Relaxed structures: AgAlO2

In AgAlO2, every O atom was replaced by S or Se. Each began in the structure of AgAlO2, and the atoms and the lattice relaxed within its symmetry.

AgAlO2 (R-3m), relaxed in SCAN+rVV10 (VASP):
{"group": "R-3m", "cell": {"a": 2.869, "c": 18.289}, "sites": [["Ag", "3a", 0, 0, 0], ["Al", "3b", 0, 0, 0.5], ["O", "6c", 0, 0, 0.1147]]}

AgAlO2 (R-3m), relaxed in WC (SIESTA):
{"group": "R-3m", "cell": {"a": 2.891, "c": 18.394}, "sites": [["Ag", "3a", 0, 0, 0], ["Al", "3b", 0, 0, 0.5], ["O", "6c", 0, 0, 0.1144]]}

AgAlS2 (R-3m), relaxed in SCAN+rVV10 (VASP):
{"group": "R-3m", "cell": {"a": 3.503, "c": 21.73}, "sites": [["Ag", "3a", 0, 0, 0], ["Al", "3b", 0, 0, 0.5], ["S", "6c", 0, 0, 0.1076]]}

AgAlS2 (R-3m), relaxed in WC (SIESTA):
{"group": "R-3m", "cell": {"a": 3.51, "c": 21.896}, "sites": [["Ag", "3a", 0, 0, 0], ["Al", "3b", 0, 0, 0.5], ["S", "6c", 0, 0, 0.1075]]}

AgAlSe2 (R-3m), relaxed in SCAN+rVV10 (VASP):
{"group": "R-3m", "cell": {"a": 3.71, "c": 22.869}, "sites": [["Ag", "3a", 0, 0, 0], ["Al", "3b", 0, 0, 0.5], ["Se", "6c", 0, 0, 0.1073]]}

AgAlSe2 (R-3m), relaxed in WC (SIESTA):
{"group": "R-3m", "cell": {"a": 3.709, "c": 23.04}, "sites": [["Ag", "3a", 0, 0, 0], ["Al", "3b", 0, 0, 0.5], ["Se", "6c", 0, 0, 0.1072]]}
